Relaxed crystal structures

Hf3ZrO8 (P-42m), relaxed in PBEsol:
{"group": "P-42m", "cell": {"a": 5.051, "c": 5.168}, "sites": [["Zr", "1a", 0, 0, 0], ["Hf", "1d", 0.5, 0.5, 0], ["Hf", "2f", 0.5, 0, 0.5], ["O", "4n", 0.2493, 0.2493, 0.3001], ["O", "4n", 0.2513, 0.2513, 0.7989]]}

Ca2HfZrN4 (I-4m2), relaxed in r2SCAN:
{"group": "I-4m2", "cell": {"a": 4.673, "c": 9.54}, "sites": [["Hf", "2a", 0, 0, 0], ["Zr", "2c", 0, 0.5, 0.25], ["Ca", "2b", 0, 0, 0.5], ["Ca", "2d", 0, 0.5, 0.75], ["N", "4e", 0, 0, 0.2286], ["N", "4f", 0, 0.5, 0.4811]]}

Ca2HfZrS6 (P21/c), relaxed in r2SCAN:
{"group": "P2_1/n", "cell": {"a": 6.543, "b": 7.027, "c": 9.593, "beta": 89.91}, "sites": [["Ca", "4e", 0.9676, 0.0914, 0.2494], ["Hf", "2c", 0, 0.5, 0], ["Zr", "2b", 0.5, 0, 0], ["S", "4e", 0.1236, 0.466, 0.2486], ["S", "4e", 0.6847, 0.3105, 0.0626], ["S", "4e", 0.6823, 0.3081, 0.4376]]}

Hf3Zr4TiO16 (I-4m2), relaxed in r2SCAN:
{"group": "I-4m2", "cell": {"a": 7.202, "c": 10.162}, "sites": [["Ti", "2a", 0, 0, 0], ["Hf", "2b", 0, 0, 0.5], ["Hf", "4f", 0, 0.5, 0.0024], ["Zr", "8h", 0.2478, 0.7478, 0.25], ["O", "8i", 0.2123, 0, 0.1066], ["O", "8i", 0.287, 0, 0.3583], ["O", "8i", 0.2249, 0, 0.6127], ["O", "8i", 0.2895, 0, 0.8567]]}

HfZrO4 (P4/nbm), relaxed in r2SCAN:
{"group": "P4/nbm", "origin": 2, "cell": {"a": 5.122, "c": 5.073}, "sites": [["Hf", "2c", 0.75, 0.25, 0], ["Zr", "2b", 0.25, 0.25, 0.5], ["O", "8m", 0.0324, 0.9676, 0.2545]]}

CeHf3Zr4O16 (I-4m2), relaxed in r2SCAN:
{"group": "I-4m2", "cell": {"a": 7.255, "c": 10.482}, "sites": [["Ce", "2a", 0, 0, 0], ["Hf", "2b", 0, 0, 0.5], ["Hf", "4f", 0, 0.5, 0.005], ["Zr", "8h", 0.2527, 0.7527, 0.25], ["O", "8i", 0.2708, 0, 0.1079], ["O", "8i", 0.226, 0, 0.3485], ["O", "8i", 0.2568, 0, 0.5972], ["O", "8i", 0.2472, 0, 0.8494]]}

Hf3ZrO8 (Pnnn), relaxed in r2SCAN:
{"group": "Pnnn", "origin": 1, "cell": {"a": 10.133, "b": 5.067, "c": 5.209}, "sites": [["Zr", "2a", 0, 0, 0], ["Hf", "2b", 0.5, 0, 0], ["Hf", "4h", 0.2498, 0, 0.5], ["O", "8m", 0.1251, 0.2492, 0.3044], ["O", "8m", 0.1252, 0.2526, 0.8029]]}

Hf3ZrO8 (P-1), relaxed in r2SCAN:
{"group": "P-1", "cell": {"a": 10.032, "b": 5.24, "c": 5.072, "alpha": 89.94, "beta": 89.91, "gamma": 90}, "sites": [["Zr", "2i", 0.8836, 0.0346, 0.2539], ["Hf", "2i", 0.615, 0.9648, 0.7544], ["Hf", "2i", 0.1156, 0.5344, 0.2458], ["Hf", "2i", 0.385, 0.4648, 0.7455], ["O", "2i", 0.789, 0.3768, 0.1269], ["O", "2i", 0.7105, 0.6279, 0.6257], ["O", "2i", 0.2108, 0.8725, 0.3691], ["O", "2i", 0.2915, 0.1249, 0.8736], ["O", "2i", 0.9779, 0.7371, 0.4978], ["O", "2i", 0.523, 0.2619, 0.9978], ["O", "2i", 0.0226, 0.2405, 0.0025], ["O", "2i", 0.477, 0.7613, 0.5023]]}

Ba2HfZrO6 (Fm-3m), relaxed in PBEsol:
{"group": "Fm-3m", "cell": {"a": 8.338}, "sites": [["Ba", "8c", 0.25, 0.25, 0.25], ["Hf", "4a", 0, 0, 0], ["Zr", "4b", 0.5, 0.5, 0.5], ["O", "24e", 0.2493, 0, 0]]}

Ba12Hf6Zr5TiO36 (P4/mmm), relaxed in r2SCAN:
{"group": "P4/mmm", "cell": {"a": 8.349, "c": 12.519}, "sites": [["Ba", "8r", 0.2471, 0.2471, 0.1648], ["Ba", "4k", 0.2512, 0.2512, 0.5], ["Ti", "1a", 0, 0, 0], ["Zr", "2f", 0, 0.5, 0], ["Zr", "1c", 0.5, 0.5, 0], ["Zr", "2g", 0, 0, 0.3317], ["Hf", "4i", 0, 0.5, 0.3334], ["Hf", "2h", 0.5, 0.5, 0.3327], ["O", "4l", 0.2418, 0, 0], ["O", "4n", 0.2492, 0.5, 0], ["O", "2g", 0, 0, 0.1596], ["O", "4i", 0, 0.5, 0.1667], ["O", "2h", 0.5, 0.5, 0.1671], ["O", "8s", 0.2505, 0, 0.3314], ["O", "8t", 0.2497, 0.5, 0.334], ["O", "1b", 0, 0, 0.5], ["O", "2e", 0, 0.5, 0.5], ["O", "1d", 0.5, 0.5, 0.5]]}

Ba12Hf6Zr5TiO36 (Pmmm), relaxed in PBEsol:
{"group": "Pmmm", "cell": {"a": 5.87, "b": 11.744, "c": 12.455}, "sites": [["Ba", "4u", 0, 0.2463, 0.1645], ["Ba", "2s", 0.5, 0, 0.1635], ["Ba", "2t", 0.5, 0.5, 0.1664], ["Ba", "2n", 0, 0.2493, 0.5], ["Ba", "1d", 0.5, 0, 0.5], ["Ba", "1h", 0.5, 0.5, 0.5], ["Ti", "1a", 0, 0, 0], ["Zr", "2o", 0.5, 0.2463, 0], ["Zr", "1e", 0, 0.5, 0], ["Zr", "2q", 0, 0, 0.3311], ["Hf", "4v", 0.5, 0.2503, 0.3333], ["Hf", "2r", 0, 0.5, 0.3332], ["O", "4y", 0.2414, 0.1196, 0], ["O", "4y", 0.251, 0.3731, 0], ["O", "8A", 0.25, 0.1255, 0.3323], ["O", "8A", 0.2506, 0.3752, 0.3332], ["O", "2q", 0, 0, 0.1598], ["O", "4v", 0.5, 0.2476, 0.1666], ["O", "2r", 0, 0.5, 0.1669], ["O", "1c", 0, 0, 0.5], ["O", "2p", 0.5, 0.2485, 0.5], ["O", "1g", 0, 0.5, 0.5]]}

Ba12Hf6Zr5TiO36 (C2/m), relaxed in r2SCAN:
{"group": "C2/m", "cell": {"a": 11.806, "b": 16.693, "c": 12.521, "beta": 135}, "sites": [["Ba", "8j", 0.2465, 0.1238, -0.0002], ["Ba", "8j", 0.247, 0.1235, 0.3292], ["Ba", "8j", 0.2502, 0.1253, 0.6669], ["Ti", "2a", 0, 0, 0], ["Zr", "2b", 0, 0.5, 0], ["Zr", "4g", 0, 0.2488, 0], ["Zr", "4i", 0.0016, 0, 0.3327], ["Hf", "4i", 0.4966, 0, 0.3314], ["Hf", "8j", 0.0006, 0.2505, 0.3342], ["O", "4i", 0.0004, 0, 0.1605], ["O", "2c", 0, 0, 0.5], ["O", "4i", 0.4991, 0, 0.1671], ["O", "2d", 0, 0.5, 0.5], ["O", "8j", 0.0004, 0.2487, 0.1675], ["O", "4h", 0, 0.2492, 0.5], ["O", "4g", 0, 0.1196, 0], ["O", "4g", 0, 0.3741, 0], ["O", "8j", 0, 0.1253, 0.3325], ["O", "8j", -0.0019, 0.3753, 0.3317], ["O", "4i", 0.2417, 0, 0.1613], ["O", "4i", 0.2531, 0, 0.501], ["O", "4i", 0.249, 0, 0.8335], ["O", "8j", 0.2508, 0.2486, 0.1675], ["O", "4f", 0.25, 0.25, 0.5]]}

Ba12Hf6Zr5TiO36 (P-3m1), relaxed in r2SCAN:
{"group": "P-3m1", "cell": {"a": 5.901, "c": 28.917}, "sites": [["Ba", "2d", "2/3", "1/3", 0.0403], ["Ba", "2c", 0, 0, 0.1221], ["Ba", "2d", "1/3", "2/3", 0.207], ["Ba", "2d", "2/3", "1/3", 0.2909], ["Ba", "2c", 0, 0, 0.3744], ["Ba", "2d", "1/3", "2/3", 0.4581], ["Ti", "1a", 0, 0, 0], ["Zr", "2d", "1/3", "2/3", 0.0808], ["Zr", "2d", "2/3", "1/3", 0.1656], ["Hf", "2c", 0, 0, 0.2492], ["Hf", "2d", "1/3", "2/3", 0.3326], ["Hf", "2d", "2/3", "1/3", 0.416], ["Zr", "1b", 0, 0, 0.5], ["O", "6i", 0.1609, 0.8391, 0.0394], ["O", "6i", 0.4993, 0.5007, 0.1231], ["O", "6i", 0.8339, 0.1661, 0.2074], ["O", "6i", 0.1667, 0.8333, 0.2909], ["O", "6i", 0.4999, 0.5001, 0.3743], ["O", "6i", 0.8326, 0.1674, 0.4579]]}
